Relaxed structures from a DFT study of Si substituting for Al at the coincidence interface of NiAl(110) with bcc Ta(110)

They can include metastable forms and reference structures, such as a clean host or a free molecule. Learned potentials proposed many of the starting structures, and made any amorphous part.

A slab (Al47Ni48SiTa36), relaxed in r2SCAN with the first 21 atoms held:
132
Lattice="8.5906 0 0 2.8635 8.0993 0 0 0 36.48" pbc="T T F"
Ta 1.503 1.775 13.38
Ta 4.367 1.775 13.38
Ta 7.23 1.775 13.38
Ta 3.086 4.408 13.448
Ta 5.95 4.408 13.448
Ta 8.814 4.408 13.448
Ta 4.67 7.041 13.38
Ta 7.533 7.041 13.38
Ta 10.397 7.041 13.38
Ni 1.654 0.359 15.676
Ni 4.518 0.359 15.676
Ni 7.381 0.359 15.676
Al 3.048 2.416 15.734
Al 5.911 2.416 15.734
Al 8.775 2.416 15.734
Ni 1.654 4.408 15.704
Ni 4.518 4.408 15.704
Ni 7.382 4.408 15.704
Al 3.125 6.4 15.734
Al 5.989 6.4 15.734
Al 8.852 6.4 15.734
Si 8.815 4.408 4.915
Ta 2.117 3.058 6.397
Ta 6.922 5.757 6.397
Ta 0.267 0.326 6.489
Ta 3.087 0.358 6.477
Ta 5.906 0.391 6.489
Ta 7.737 2.887 6.524
Ta 4.957 3.038 6.471
Ta 4.081 5.776 6.471
Ta 9.892 5.929 6.524
Ta 1.196 1.706 8.731
Ta 4.045 1.706 8.734
Ta 3.087 4.403 8.701
Ta 5.95 4.413 8.7
Ta 8.814 4.408 8.723
Ta 4.992 7.109 8.735
Ta 7.84 7.109 8.731
Ta 6.891 1.685 8.807
Ta 10.737 7.131 8.808
Ta 2.163 3.078 11.042
Ta 5.03 3.082 11.041
Ta 7.896 3.088 11.046
Ta 4.006 5.734 11.041
Ta 6.873 5.738 11.042
Ta 9.731 5.727 11.046
Ta 5.942 0.347 11.112
Ta 0.231 0.37 11.113
Ta 3.087 0.358 11.085
Al 0.223 0.358 17.728
Al 3.086 0.359 17.728
Al 5.95 0.358 17.728
Ni 1.644 2.36 17.747
Ni 4.508 2.361 17.745
Ni 7.372 2.36 17.747
Ni 4.529 6.456 17.747
Ni 7.392 6.455 17.747
Ni 10.254 6.456 17.745
Al 3.086 4.408 17.751
Al 5.95 4.408 17.751
Al 8.814 4.408 17.751
Ni 1.655 0.358 19.765
Ni 4.519 0.358 19.764
Ni 7.38 0.358 19.763
Al 3.085 2.384 19.771
Al 5.946 2.384 19.772
Al 8.811 2.384 19.771
Ni 1.654 4.407 19.78
Ni 4.519 4.409 19.779
Ni 7.382 4.408 19.781
Al 3.088 6.432 19.771
Al 5.953 6.432 19.771
Al 8.817 6.432 19.772
Al 0.221 0.359 21.791
Al 3.088 0.357 21.791
Al 5.95 0.358 21.792
Ni 1.655 2.378 21.791
Ni 4.517 2.38 21.796
Ni 7.381 2.383 21.794
Al 3.086 4.408 21.803
Al 5.948 4.409 21.805
Al 8.816 4.407 21.805
Ni 4.518 6.438 21.791
Ni 7.383 6.433 21.794
Ni 10.246 6.436 21.796
Ni 1.655 0.358 23.808
Ni 4.516 0.352 23.811
Ni 7.384 0.364 23.811
Al 3.087 2.382 23.823
Al 5.943 2.384 23.823
Al 8.819 2.387 23.822
Ni 1.662 4.409 23.838
Ni 4.51 4.407 23.838
Ni 7.382 4.408 23.832
Al 3.086 6.434 23.823
Al 5.944 6.429 23.822
Al 8.82 6.431 23.823
Al 0.222 0.364 25.831
Al 3.087 0.352 25.831
Al 5.95 0.358 25.825
Ni 7.381 2.397 25.838
Ni 7.383 6.418 25.838
Ni 1.671 2.386 25.864
Ni 4.501 2.378 25.875
Al 3.086 4.408 25.872
Al 5.929 4.407 25.856
Al 8.834 4.408 25.856
Ni 4.501 6.43 25.864
Ni 10.262 6.437 25.874
Ni 1.655 0.358 27.82
Ni 4.52 0.359 27.831
Ni 7.38 0.357 27.831
Al 8.805 2.38 27.847
Ni 7.382 4.408 27.828
Al 5.958 6.436 27.847
Al 3.082 2.397 27.924
Al 5.961 2.381 27.851
Ni 1.67 4.411 27.911
Ni 4.502 4.405 27.911
Al 3.091 6.418 27.924
Al 8.802 6.434 27.851
Ni 1.552 2.346 29.767
Ni 4.615 2.358 29.767
Ni 7.385 2.377 29.778
Ni 7.379 6.438 29.777
Ni 4.621 6.469 29.767
Ni 10.149 6.457 29.767
Al 0.216 0.337 29.95
Al 3.093 0.379 29.95
Al 5.969 4.41 29.95
Al 8.794 4.405 29.95
Al 5.95 0.358 29.973
